Relaxed point defects in Ba3La2Ti2Nb2O15 (P-3m1)

Each is one defect in a periodic cell, named by the atoms that it adds and removes. Nearby atoms may have rearranged, and its site needn't be the most stable one. Unless it was free, the lattice is the bulk crystal's, which may come from another functional.

Ti in place of one O atom (Ba9La6Nb6O44Ti7, charge +5, atomic moments summing to 0.9 μB), loosely relaxed in r2SCAN:
72
Lattice="8.4996 4.9073 0 0 9.8145 0 0 0 11.5863" pbc="T T T"
Ba 2.844 4.91 0.002
O 7.034 7.37 0.025
O 5.583 5.005 0.117
O 1.318 7.349 0.101
Ba 5.685 9.801 0.063
O 2.764 9.896 0.141
O 8.42 9.886 0.106
O 4.166 2.413 0.155
Ti 5.661 3.3 1.112
Ti 2.798 8.173 1.105
Ti 0.044 3.246 1.151
O 0.26 1.599 2.144
O 3.044 6.523 2.124
O 7.137 13.849 2.137
O 1.497 3.974 2.173
O 4.291 8.891 2.22
O 5.971 11.451 2.21
O 4.372 3.997 2.326
O 1.48 8.813 2.318
La 5.596 6.413 2.428
La 0.083 6.684 2.42
O 7.182 8.769 2.363
La 2.732 1.718 2.474
Nb 5.736 9.769 3.206
Nb 2.841 4.901 3.571
Nb 0.015 9.817 3.566
O 1.332 5.793 4.279
O 7.024 5.831 4.28
O 4.273 5.779 4.426
O 1.469 10.63 4.443
O 8.407 13.051 4.43
O 2.798 3.244 4.461
O 4.249 10.686 4.483
O 5.644 8.28 4.662
O 7.027 10.524 4.673
Ba 0.039 3.243 4.846
Ba 5.675 3.362 4.865
Ba 2.759 8.134 4.868
Ti 5.474 9.929 5.639
Ba 2.691 1.709 6.74
Ba 5.605 6.436 6.696
Ba 0.062 6.639 6.695
O 4.222 3.99 7.138
O 4.55 8.958 7.055
O 5.849 11.196 7.071
O 2.84 6.6 7.205
O 1.496 9.072 7.156
O 7.036 13.836 7.201
O 1.214 4.124 7.265
O 8.337 6.681 7.256
Nb 2.792 4.887 8.015
Nb 8.482 4.938 8.012
Nb 5.613 9.825 8.476
O 6.015 8.049 9.139
La 5.639 3.525 9.167
La 2.606 8.043 9.173
O 7.333 10.397 9.178
La 0.1 3.198 9.324
O 4.378 5.648 9.31
O 0.169 8.093 9.315
O 2.925 3.195 9.36
O 1.473 10.663 9.358
O 7.051 5.549 9.454
O 1.517 5.777 9.463
O 4.251 10.569 9.454
Ti 2.754 1.675 10.55
Ti 0.005 6.55 10.496
Ti 5.66 6.522 10.493
O 4.159 7.508 11.279
O 6.918 12.311 11.274
O 1.31 2.55 11.416
Ba 8.494 14.704 11.581

Ti in place of one Ba atom (Ba8La6Nb6O45Ti7, charge +2), loosely relaxed in r2SCAN:
72
Lattice="8.4996 4.9073 0 0 9.8145 0 0 0 11.5863" pbc="T T T"
Ba 2.846 4.898 0.004
Ba 5.657 9.803 0.01
O 1.473 2.33 0.178
O 7.005 7.248 0.193
O 4.227 7.271 0.169
O 4.26 12.185 0.171
O 1.227 7.301 0.255
O 7.269 12.205 0.267
Ti 8.491 13.702 0.295
Ti 0.004 3.115 1.124
Ti 5.587 3.248 1.159
Ti 2.909 8.151 1.157
O 7.231 4.401 1.762
O 1.262 9.304 1.761
O 1.386 4.258 2.138
O 7.111 9.174 2.148
O 4.437 4.355 2.164
O 4.064 9.248 2.163
La 5.741 6.489 2.409
O 2.757 6.772 2.411
La 2.773 11.386 2.415
O 5.729 11.685 2.412
O 0 1.892 2.47
La 0.005 6.235 2.511
Nb -0.001 9.753 3.441
Nb 2.842 4.903 3.602
Nb 5.667 9.809 3.605
O -0.001 8.02 4.173
O 2.851 3.139 4.28
O 6.994 5.552 4.322
O 5.651 8.047 4.288
O 1.5 10.46 4.33
O 1.379 5.628 4.522
O 4.276 5.695 4.491
O 7.115 10.541 4.537
O 4.213 10.6 4.47
Ba 0 3.198 4.948
Ba 2.844 8.117 4.966
Ba 5.658 13.021 4.965
Ba 0 6.501 6.707
Ba 5.701 6.484 6.679
Ba 2.811 11.382 6.673
O 0.009 1.485 7.02
O 2.866 6.514 7.076
O 5.651 11.416 7.073
O 4.292 4.009 7.173
O 4.209 8.929 7.166
O 1.357 4.01 7.255
O 7.15 8.905 7.284
O 1.434 8.808 7.442
O 7.059 13.732 7.43
Nb 2.86 4.885 8.008
Nb 5.643 9.793 8.014
Nb -0.001 9.8 8.162
La 0.023 3.156 9.118
O 1.423 1.163 9.248
La 5.495 3.178 9.168
La 3.009 8.079 9.168
O 4.259 5.911 9.311
O 1.424 6.06 9.314
O 7.095 6.085 9.257
O 4.246 10.824 9.311
O 7.066 10.976 9.325
O 2.892 3.397 9.492
O 5.576 8.3 9.498
O 8.491 13.587 10.014
Ti 0.001 6.362 10.433
Ti 5.751 6.446 10.455
Ti 2.756 11.347 10.46
O 5.685 4.709 11.235
O 2.825 9.621 11.243
O 0 4.722 11.255

Ti in place of one Ba atom (Ba8La6Nb6O45Ti7, charge +1, atomic moments summing to 0.9 μB), loosely relaxed in r2SCAN:
72
Lattice="8.4996 4.9073 0 0 9.8145 0 0 0 11.5863" pbc="T T T"
Ba 5.665 9.807 0.006
O 1.472 2.338 0.18
O 1.287 7.302 0.2
O 4.241 7.268 0.172
O 7.003 7.267 0.187
O 4.244 12.189 0.163
O 7.202 12.199 0.217
Ti 8.485 13.806 0.304
Ti 0.007 3.142 1.133
Ti 5.614 3.244 1.143
Ti 2.882 8.15 1.14
O 7.195 4.401 1.848
O 1.293 9.315 1.844
O 1.368 4.274 2.132
O 7.127 9.201 2.139
O 4.418 4.364 2.15
O 4.079 9.251 2.152
La 0.009 6.307 2.441
La 5.746 6.463 2.405
O 2.749 6.772 2.408
La 2.778 11.36 2.413
O 5.716 11.685 2.411
O 8.485 6.804 2.472
Nb 0.001 9.753 3.481
Nb 2.84 4.908 3.584
Nb 5.674 9.813 3.587
O 0.004 8.024 4.206
O 2.847 3.147 4.271
O 5.661 8.054 4.278
O 7.001 5.575 4.363
O 1.49 10.491 4.37
O 1.375 5.641 4.498
O 4.268 5.703 4.49
O 4.218 10.602 4.467
O 7.117 10.559 4.516
Ba 0.003 3.206 4.937
Ba 2.848 8.119 4.955
Ba 5.654 13.027 4.955
Ba 0.003 6.49 6.69
Ba 5.703 6.476 6.689
Ba 2.811 11.376 6.684
O 0.014 1.489 7.056
O 2.876 6.502 7.072
O 5.647 11.405 7.067
O 1.367 4.001 7.241
O 4.305 3.994 7.195
O 4.199 8.92 7.18
O 7.143 8.894 7.276
O 1.442 8.807 7.422
O 7.056 13.733 7.406
Nb 2.864 4.875 8.014
Nb 5.641 9.785 8.018
Nb 0.002 9.77 8.173
La 0.032 3.158 9.13
La 2.965 8.056 9.192
La 5.554 12.972 9.195
O 1.417 1.137 9.269
O 4.25 5.903 9.324
O 1.416 6.024 9.286
O 7.097 6.066 9.267
O 4.253 10.827 9.316
O 7.073 10.936 9.3
O 2.864 3.377 9.49
O 5.579 8.28 9.495
O 8.478 13.45 9.929
Ti 0.002 6.416 10.436
Ti 5.754 6.457 10.467
Ti 2.756 11.357 10.474
O 0.005 4.738 11.267
O 5.712 4.716 11.255
O 2.81 9.624 11.258
Ba 2.841 4.9 11.585

Ti in place of one La atom (Ba9La5Nb6O45Ti7, charge +1), loosely relaxed in r2SCAN:
72
Lattice="8.4996 4.9073 0 0 9.8145 0 0 0 11.5863" pbc="T T T"
Ba 0.001 0.042 0.013
Ba 2.794 4.877 0.01
O 7.051 7.318 0.01
Ba 5.648 9.82 0.029
O 1.563 2.33 0.312
O 4.288 7.217 0.292
O 7.186 12.238 0.29
Ti 0.028 3.236 1.127
Ti 2.829 8.101 1.15
Ti 5.722 13.109 1.144
O 4.245 4.287 2.126
O 1.441 9.223 2.117
O 7.102 9.166 2.13
O 4.128 9.119 2.201
O 1.301 4.155 2.265
O 6.952 4.216 2.26
O 2.579 6.686 2.343
O 8.298 6.692 2.322
O 5.397 11.585 2.257
La 0.052 6.389 2.433
La 5.728 6.437 2.43
La 2.868 11.34 2.468
Nb 5.672 9.791 3.542
Nb 2.869 4.878 3.592
Nb 0.032 9.786 3.583
O 0.097 8.073 4.345
O 5.747 8.082 4.33
O 1.471 0.854 4.43
O 2.934 3.167 4.369
O 4.31 5.759 4.427
O 7.122 10.676 4.377
O 1.399 5.641 4.507
O 7.086 5.673 4.504
O 4.232 10.56 4.481
Ba 0.036 3.232 4.752
Ba 2.874 8.125 4.903
Ba 5.722 13.046 4.897
Ba 2.995 11.353 6.601
Ba 0.048 6.481 6.678
Ba 5.734 6.522 6.685
O 0.098 1.711 7.06
O 1.4 3.958 7.063
O 2.87 6.497 7.055
O 4.471 8.883 7.077
O 5.878 11.291 7.052
O 7.135 13.877 7.063
O 4.326 3.929 7.342
O 1.584 9.004 7.338
O 7.408 8.809 8
Nb 2.899 4.927 8.066
Nb 0.008 9.746 8.062
Nb 5.669 9.813 8.173
Ti 0.51 2.968 8.372
O 4.076 10.781 9.104
O 6.811 5.753 9.18
O 1.289 5.987 9.19
O 1.063 1.256 9.337
O 2.261 3.368 9.35
La 2.857 8.05 9.252
La 5.783 13.128 9.266
O 4.064 5.744 9.427
O 8.386 13.253 9.44
O 6.881 11.011 9.532
O 5.238 8.178 9.554
Ti 2.799 1.651 10.461
Ti 0.006 6.453 10.477
Ti 5.733 6.571 10.47
O 2.83 9.756 11.246
O 4.265 2.493 11.317
O 5.707 4.794 11.425
O 0.051 4.922 11.53
O 1.481 7.393 11.507

Ti in place of one Nb atom (Ba9La6Nb5O45Ti7, charge -1), loosely relaxed in r2SCAN:
72
Lattice="8.4996 4.9073 0 0 9.8145 0 0 0 11.5863" pbc="T T T"
Ba 2.852 4.903 0.012
Ba 0.013 9.812 0.032
Ba 5.672 9.819 0.008
O 1.613 2.341 0.276
O 4.426 7.253 0.272
O 7.267 12.135 0.288
Ti 2.829 8.147 1.149
Ti 0.001 3.252 1.159
Ti 5.689 13.05 1.158
O 4.316 4.276 2.135
O 1.46 9.115 2.125
O 7.143 9.177 2.121
O 1.355 4.148 2.252
O 7.024 4.115 2.259
O 2.584 6.64 2.27
O 8.295 6.659 2.259
O 4.169 9.064 2.265
O 5.407 11.559 2.272
La 5.751 6.357 2.494
La 0.02 6.532 2.502
La 2.766 11.276 2.487
Nb 2.812 4.872 3.571
Nb 5.64 9.783 3.57
Ti 8.475 14.675 3.581
O 1.415 0.829 4.342
O 2.922 3.171 4.367
O 4.273 5.786 4.382
O 0.079 8.121 4.351
O 5.771 8.084 4.363
O 7.11 10.696 4.37
O 7.078 5.641 4.453
O 1.387 5.657 4.514
O 4.228 10.56 4.53
Ba 8.494 8.077 4.883
Ba 2.775 8.157 4.892
Ba 5.699 13.064 4.884
Ba 5.667 6.509 6.658
Ba 2.821 11.415 6.671
Ba 8.489 11.418 6.665
O 0.114 1.634 7.125
O 1.361 4.101 7.078
O 7.024 4.103 7.104
O 2.952 6.544 7.111
O 4.191 9.002 7.081
O 5.775 11.449 7.108
O 4.278 3.954 7.285
O 1.445 8.857 7.321
O 7.111 8.86 7.293
Nb 2.787 4.881 8.006
Nb 8.451 4.883 8.031
Nb 5.615 9.786 8.009
La 0.017 3.17 9.165
O 1.357 5.979 9.194
O 7.029 5.974 9.221
La 2.868 8.067 9.156
O 4.183 10.864 9.207
La 5.681 12.974 9.156
O 1.375 0.897 9.436
O 2.508 3.35 9.433
O 4.219 5.791 9.424
O 5.351 8.258 9.439
O 7.038 10.712 9.414
O 8.165 13.164 9.453
Ti 5.658 6.516 10.479
Ti 2.819 11.426 10.47
Ti 8.491 11.41 10.454
O 4.438 2.571 11.382
O 0.162 4.871 11.409
O 1.589 7.457 11.395
O 7.25 7.466 11.41
O 5.828 4.907 11.475
O 2.985 9.806 11.47

Nb in place of one O atom (Ba9La6Nb7O44Ti6, charge +1), loosely relaxed in r2SCAN:
72
Lattice="8.4996 4.9073 0 0 9.8145 0 0 0 11.5863" pbc="T T T"
O 1.45 2.275 0.035
Ba 8.454 4.943 0.017
O 4.152 7.26 0.02
O 6.935 7.43 0.034
O 3.029 9.877 0.117
O 7.079 12.149 0.202
Ti 8.462 8.245 0.914
Ti 5.595 3.297 1.06
Ti 2.833 8.189 1.078
O 1.561 3.865 2.133
O 4.332 4.332 2.165
O 2.527 6.618 2.231
La 0.056 6.861 2.188
O 1.46 9.203 2.189
O 5.13 11.503 2.201
O 7.06 4.088 2.251
O 4.323 8.731 2.275
La 2.632 1.656 2.353
La 5.647 6.515 2.378
O 8.227 6.838 2.398
Nb 8.153 8.975 3.176
Nb 5.484 9.902 3.421
Nb 2.819 4.885 3.522
Nb 8.431 4.927 3.613
O 7.13 10.782 3.963
O 6.315 8.219 4.069
O 1.127 5.428 4.264
O 1.45 0.841 4.43
O 2.986 3.209 4.391
O 4.183 5.92 4.36
O 0.092 8.138 4.407
O 6.996 5.635 4.576
O 4.216 10.427 4.655
Ba 2.744 8.179 4.888
Ba 5.651 13.071 4.869
Ba 0.232 2.873 5.484
Ba 8.453 11.371 6.535
Ba 5.594 6.515 6.683
Ba 2.952 11.344 6.818
O 2.936 6.509 7.04
O 5.801 11.421 7.06
O 4.184 3.896 7.182
O 6.95 4.202 7.166
O 1.334 8.722 7.229
O 4.158 8.994 7.177
O 1.202 4.262 7.316
O 7.043 8.735 7.251
O 0.336 1.622 7.508
Nb 2.826 4.918 8.02
Nb 5.674 9.791 8.009
Nb 8.476 14.58 8.11
La 5.597 13.042 9.147
La 2.895 8.14 9.167
La 8.47 8.195 9.223
O 4.329 5.573 9.317
O 1.51 6.089 9.326
O 7.167 10.547 9.322
O 4.337 10.845 9.281
O 2.515 3.207 9.352
O 7.137 5.986 9.373
O 5.402 8.179 9.416
O 1.641 10.227 9.469
O 8.059 13.127 9.469
Ti 5.668 6.542 10.429
Ti 0.012 6.555 10.402
Ti 2.804 11.417 10.45
O 4.291 2.61 11.411
O 0.11 4.893 11.378
Ba 2.834 4.925 11.546
O 5.745 4.885 11.52
O 1.362 7.524 11.54
Ba 5.654 9.858 11.57

Nb in place of one O atom (Ba9La6Nb7O44Ti6, charge +3), loosely relaxed in r2SCAN:
72
Lattice="8.4996 4.9073 0 0 9.8145 0 0 0 11.5863" pbc="T T T"
Ba 2.86 4.897 0.011
Ba 0.007 9.795 0.015
Ba 5.68 9.801 0.015
O 4.244 12.119 0.048
O 5.517 4.937 0.065
O 7.058 7.242 0.069
O 1.342 7.205 0.197
Ti 0.041 3.271 1.142
Ti 2.839 8.173 1.112
Ti 5.685 13.088 1.114
O 0.319 1.652 2.222
O 1.298 4.269 2.189
O 6.974 4.253 2.182
O 3.204 6.578 2.178
O 4.116 9.221 2.185
O 6.096 11.484 2.178
O 4.198 3.799 2.251
O 7.034 8.706 2.291
O 1.392 8.771 2.269
La 2.783 1.664 2.468
La 5.709 6.468 2.458
La 0.118 6.584 2.451
Nb 5.697 9.828 3.298
Nb 2.873 4.891 3.557
Nb 0.04 9.813 3.576
O 1.445 5.856 4.341
O 2.692 3.236 4.424
O 4.362 5.636 4.418
O 7.114 5.864 4.368
O 4.326 10.849 4.409
O 8.366 13.026 4.4
O 5.512 8.165 4.519
O 1.535 10.536 4.455
O 7.143 10.455 4.595
Ba 0.056 3.241 4.881
Ba 5.693 3.344 4.886
Ba 2.745 8.119 4.875
Nb 5.532 9.792 5.823
Ba 2.731 1.716 6.74
Ba 5.653 6.41 6.714
Ba 0.036 6.599 6.703
O 4.258 4.088 7.128
O 2.717 6.581 7.149
O 4.373 8.781 7.099
O 5.518 11.398 7.094
O 8.302 6.633 7.227
O 1.52 9.116 7.182
O 7.09 13.753 7.246
O 1.271 4.05 7.271
Nb 0.003 0.04 8.044
Nb 2.805 4.915 8.015
Nb 5.737 9.791 8.416
La 5.61 3.417 9.133
La 2.78 8.111 9.106
O 6.135 8.062 9.243
O 7.26 10.672 9.172
La 0.174 3.25 9.34
O 4.279 5.814 9.291
O 4.05 10.387 9.292
O 1.296 1.045 9.377
O 3.028 3.195 9.356
O 0.359 8.123 9.394
O 6.957 5.431 9.451
O 1.447 5.646 9.468
Ti 5.689 6.488 10.504
Ti 0.07 6.582 10.498
Ti 2.825 11.431 10.5
O 7.001 12.358 11.34
O 4.211 7.505 11.374
O 1.414 2.55 11.532
O 2.696 9.784 11.564
O 8.357 9.757 11.555

Nb in place of one O atom (Ba9La6Nb7O44Ti6, charge +5), loosely relaxed in r2SCAN:
72
Lattice="8.4996 4.9073 0 0 9.8145 0 0 0 11.5863" pbc="T T T"
Ba 2.858 4.907 0.012
O 7.095 7.281 0.018
Ba 8.497 14.695 0.01
O 5.546 4.929 0.062
O 1.362 7.242 0.14
O 4.232 12.115 0.104
Ti 0.054 3.247 1.111
Ti 5.673 3.305 1.073
Ti 2.784 8.147 1.065
O 0.287 1.652 2.209
O 1.301 4.231 2.203
O 6.993 4.199 2.175
O 3.159 6.582 2.169
O 4.11 9.238 2.247
O 4.234 3.867 2.251
O 6.999 8.712 2.267
O 1.392 8.766 2.259
O 6.048 11.446 2.302
La 2.755 1.707 2.439
La 5.688 6.367 2.417
La 0.14 6.589 2.426
Nb 5.687 9.76 3.173
Nb 2.863 4.91 3.566
Nb 0.035 9.784 3.573
O 1.427 5.847 4.346
O 7.099 5.841 4.338
O 2.747 3.225 4.401
O 4.353 5.682 4.405
O 1.53 10.546 4.427
O 8.365 13.001 4.392
O 5.583 8.217 4.56
O 4.34 10.743 4.625
O 7.162 10.365 4.703
Ba 0.118 3.172 4.832
Ba 5.677 3.348 4.868
Ba 2.772 8.131 4.87
Nb 5.644 9.822 5.775
Ba 5.608 6.385 6.702
Ba 0.09 6.684 6.734
Ba 2.746 1.706 6.767
O 4.239 4.072 7.14
O 4.416 8.83 7.078
O 5.599 11.406 7.111
O 2.764 6.592 7.18
O 8.278 6.686 7.241
O 1.511 9.115 7.212
O 7.077 13.814 7.218
O 1.228 4.089 7.268
Nb 2.773 4.902 8.014
Nb 8.482 4.99 8.036
Nb 5.652 9.813 8.416
La 5.611 3.454 9.104
La 2.718 8.089 9.126
O 6.113 8.062 9.188
O 7.278 10.56 9.168
O 4.309 5.786 9.302
O 4.077 10.442 9.311
O 1.316 1.033 9.392
O 3.004 3.215 9.38
La 0.13 3.256 9.359
O 6.981 5.463 9.447
O 0.266 8.111 9.37
O 1.471 5.697 9.465
Ti 2.798 1.645 10.514
Ti 5.679 6.514 10.46
Ti 0.031 6.564 10.465
O 4.237 7.499 11.393
O 6.991 12.3 11.395
O 1.434 2.543 11.554
O 2.721 9.786 11.579
Ba 5.675 9.801 11.561
O 8.384 9.773 11.571

Nb in place of one O atom (Ba9La6Nb7O44Ti6, charge +7), loosely relaxed in r2SCAN:
72
Lattice="8.4996 4.9073 0 0 9.8145 0 0 0 11.5863" pbc="T T T"
Ba 2.853 4.908 0.016
Ba 5.699 9.799 0.005
O 5.573 4.973 0.081
O 1.368 7.344 0.074
O 2.772 9.872 0.091
O 8.406 9.904 0.148
O 4.202 12.188 0.15
Ti 0.087 3.221 1.097
Ti 5.675 3.307 1.07
Ti 2.8 8.163 1.068
O 0.278 1.616 2.147
O 1.426 4.05 2.19
O 7.043 4.142 2.153
O 3.034 6.572 2.157
O 6.058 11.416 2.231
O 4.319 3.952 2.298
O 7.099 8.645 2.336
O 1.442 8.814 2.27
O 4.225 9.093 2.251
La 2.726 1.708 2.425
La 5.617 6.311 2.402
La 0.205 6.658 2.365
Nb 5.798 9.735 3.056
Nb 2.843 4.87 3.585
Nb 0.021 9.811 3.561
O 1.337 5.771 4.303
O 7.056 5.859 4.296
O 4.295 5.758 4.404
O 1.497 10.592 4.427
O 8.387 13.022 4.379
O 2.789 3.217 4.458
O 4.252 10.742 4.475
O 5.566 8.33 4.643
O 6.972 10.45 4.677
Ba 0.067 3.206 4.841
Ba 5.697 3.417 4.841
Ba 2.7 8.082 4.834
Nb 5.384 9.956 5.691
Ba 5.601 6.397 6.704
Ba 0.092 6.641 6.693
Ba 2.614 1.739 6.788
O 4.513 8.937 7.109
O 5.886 11.198 7.116
O 4.227 3.987 7.163
O 2.829 6.594 7.209
O 1.503 9.066 7.186
O 7.035 13.812 7.203
O 1.211 4.111 7.28
O 8.324 6.665 7.264
Nb 2.788 4.885 8.02
Nb 8.467 4.917 8.015
Nb 5.652 9.803 8.559
O 6.011 8.033 9.136
La 5.623 3.515 9.182
La 2.614 8.035 9.174
O 7.325 10.411 9.222
La 0.125 3.154 9.32
O 4.351 5.701 9.322
O 0.17 8.092 9.334
O 1.447 0.9 9.366
O 2.944 3.208 9.384
O 7.032 5.532 9.451
O 1.496 5.754 9.476
O 4.252 10.566 9.45
Ti 2.776 1.66 10.543
Ti 0.031 6.547 10.495
Ti 5.668 6.504 10.488
O 6.942 12.317 11.334
O 4.219 7.506 11.375
O 1.364 2.557 11.457
O 7.095 7.378 11.553
Ba 0.001 9.789 11.583

Nb in place of one O atom (Ba9La6Nb7O44Ti6, charge -1), loosely relaxed in r2SCAN:
72
Lattice="8.4996 4.9073 0 0 9.8145 0 0 0 11.5863" pbc="T T T"
Ba 2.823 4.92 0.024
Ba 8.478 4.898 0.026
Ba 5.666 9.808 0.001
O 1.708 2.271 0.321
O 4.407 7.292 0.293
O 7.209 12.142 0.294
Ti 8.48 8.186 0.858
Ti 5.638 3.263 1.089
Ti 2.819 8.195 1.091
O 4.159 4.131 2.097
O 1.34 9.066 2.103
O 3.953 9.25 2.238
O 5.284 11.579 2.245
O 6.921 4.114 2.328
O 1.219 4.241 2.252
O 8.269 6.636 2.261
O 2.724 6.672 2.339
La 5.611 6.379 2.367
La 0.107 6.67 2.364
La 2.735 1.683 2.453
Nb 7.689 8.649 3.032
Nb 5.472 9.92 3.384
Nb 2.783 4.925 3.574
Nb 8.457 4.934 3.582
O 5.781 8.055 4.072
O 7.237 10.596 4.069
O 2.874 3.185 4.393
O 4.342 5.67 4.38
O 0.093 8.117 4.38
O 1.504 10.634 4.403
O 1.449 5.701 4.609
O 7.108 5.691 4.61
O 4.334 10.568 4.761
Ba 2.859 8.188 4.86
Ba 5.666 13.046 4.857
Ba 0.336 3.069 5.346
Ba 5.689 6.536 6.62
Ba 8.499 11.425 6.622
Ba 2.934 11.374 6.808
O 2.955 6.533 7.021
O 7.117 13.8 7.031
O 4.255 8.929 7.115
O 5.737 11.45 7.097
O 0.017 1.624 7.269
O 4.339 4.02 7.335
O 1.38 4.107 7.29
O 1.496 8.893 7.335
O 7.17 8.907 7.286
Nb 5.673 9.8 8.01
Nb 2.874 4.986 8.057
Nb 8.444 14.62 8.052
La 0.092 3.176 9.165
O 6.792 5.681 9.157
O 1.339 6.059 9.167
La 2.92 8.162 9.184
O 4.12 10.733 9.171
La 5.712 12.995 9.177
O 5.422 8.217 9.43
O 6.939 10.804 9.417
O 1.262 0.959 9.467
O 2.588 3.323 9.472
O 4.047 5.9 9.471
O 8.207 13.174 9.485
Ti 0.01 6.534 10.42
Ti 5.676 6.525 10.421
Ti 2.826 11.443 10.456
O 0.103 4.802 11.228
O 7.206 7.317 11.254
O 2.921 9.639 11.327
O 4.428 12.277 11.335
O 5.724 4.859 11.502
O 1.465 7.328 11.53

Nb in place of one O atom (Ba9La6Nb7O44Ti6, charge +2, atomic moments summing to 0.9 μB), loosely relaxed in r2SCAN:
72
Lattice="8.4996 4.9073 0 0 9.8145 0 0 0 11.5863" pbc="T T T"
Ba 8.451 4.928 0.012
O 4.159 7.273 0.024
O 6.946 7.42 0.043
O 1.463 2.259 0.05
O 3.024 9.876 0.133
O 7.087 12.149 0.215
Ti 8.488 8.209 0.858
Ti 5.588 3.311 1.05
Ti 2.839 8.19 1.077
O 1.547 3.903 2.114
O 4.327 4.331 2.166
O 2.535 6.631 2.236
La 0.058 6.911 2.212
O 1.443 9.197 2.19
O 5.132 11.504 2.217
O 7.057 4.091 2.263
O 4.322 8.731 2.298
La 2.624 1.658 2.353
La 5.65 6.509 2.381
O 8.255 6.86 2.401
Nb 8.167 8.994 3.178
Nb 5.471 9.929 3.431
Nb 2.827 4.89 3.522
Nb 8.436 4.935 3.623
O 6.354 8.238 4.014
O 7.126 10.774 3.992
O 1.127 5.418 4.27
O 1.451 0.843 4.437
O 2.971 3.21 4.377
O 4.187 5.921 4.363
O 0.075 8.149 4.418
O 6.997 5.656 4.57
O 4.214 10.426 4.668
Ba 5.637 3.268 4.879
Ba 2.738 8.181 4.89
Ba 0.228 2.877 5.495
Ba 8.448 11.378 6.53
Ba 5.595 6.511 6.679
Ba 2.938 11.341 6.804
O 2.931 6.509 7.051
O 5.792 11.425 7.071
O 4.183 3.898 7.184
O 6.95 4.192 7.167
O 1.337 8.721 7.237
O 7.042 8.749 7.241
O 4.16 8.983 7.176
O 1.208 4.252 7.319
O 0.32 1.614 7.499
Nb 2.826 4.914 8.015
Nb 5.663 9.789 8.001
Nb 8.473 14.578 8.1
La 5.593 13.027 9.127
La 2.897 8.142 9.155
La 8.462 8.181 9.188
O 4.331 5.576 9.325
O 1.497 6.081 9.327
O 7.166 10.546 9.324
O 4.33 10.823 9.29
O 2.524 3.194 9.366
O 7.131 5.973 9.382
O 5.423 8.167 9.415
O 1.641 10.233 9.474
O 8.065 13.119 9.471
Ti 5.659 6.537 10.413
Ti 0.003 6.555 10.386
Ti 2.814 11.407 10.427
O 4.305 2.606 11.416
O 0.108 4.868 11.364
Ba 2.832 4.931 11.547
O 5.744 4.886 11.533
O 1.363 7.507 11.547
Ba 5.657 9.856 11.569

Nb in place of one O atom (Ba9La6Nb7O44Ti6, charge +4, atomic moments summing to 0.7 μB), loosely relaxed in r2SCAN:
72
Lattice="8.4996 4.9073 0 0 9.8145 0 0 0 11.5863" pbc="T T T"
Ba 2.855 4.903 0.007
O 7.063 7.255 0.049
Ba 0.003 9.795 0.014
Ba 5.68 9.801 0.009
O 5.522 4.94 0.062
O 4.24 12.118 0.053
O 1.346 7.215 0.177
Ti 0.042 3.271 1.138
Ti 5.682 3.286 1.107
Ti 2.822 8.165 1.095
O 0.313 1.655 2.217
O 4.2 3.817 2.239
O 6.972 4.236 2.181
O 1.287 4.267 2.194
O 3.193 6.582 2.172
O 4.115 9.221 2.209
O 6.06 11.474 2.226
O 7.018 8.709 2.28
O 1.39 8.77 2.265
La 5.709 6.437 2.445
La 2.78 1.672 2.462
La 0.122 6.588 2.451
Nb 5.694 9.802 3.254
Nb 2.872 4.896 3.556
Nb 0.041 9.805 3.578
O 1.447 5.854 4.346
O 2.716 3.227 4.41
O 4.363 5.647 4.409
O 7.111 5.854 4.36
O 1.534 10.54 4.449
O 8.367 13.019 4.4
O 5.547 8.167 4.524
O 4.325 10.782 4.507
O 7.165 10.433 4.612
Ba 0.089 3.21 4.859
Ba 5.687 3.342 4.878
Ba 2.767 8.128 4.879
Nb 5.617 9.798 5.78
Ba 2.753 1.698 6.744
Ba 5.637 6.396 6.713
Ba 0.067 6.639 6.724
O 4.257 4.073 7.13
O 4.398 8.804 7.075
O 5.578 11.394 7.083
O 2.74 6.578 7.162
O 8.294 6.652 7.228
O 1.521 9.113 7.198
O 7.09 13.774 7.242
O 1.261 4.058 7.262
Nb 0.002 0.057 8.042
Nb 2.803 4.897 8.014
Nb 5.667 9.804 8.399
La 5.624 3.426 9.137
La 2.753 8.073 9.122
O 6.122 8.082 9.215
O 7.202 10.668 9.191
La 0.154 3.259 9.345
O 4.275 5.816 9.299
O 4.073 10.391 9.309
O 1.302 1.052 9.382
O 3.026 3.199 9.362
O 6.958 5.45 9.449
O 0.323 8.119 9.392
O 1.428 5.653 9.455
Ti 2.803 1.638 10.522
Ti 5.687 6.494 10.494
Ti 0.05 6.574 10.489
O 4.21 7.513 11.374
O 6.996 12.347 11.373
O 1.421 2.553 11.542
O 2.703 9.797 11.575
O 8.359 9.755 11.553
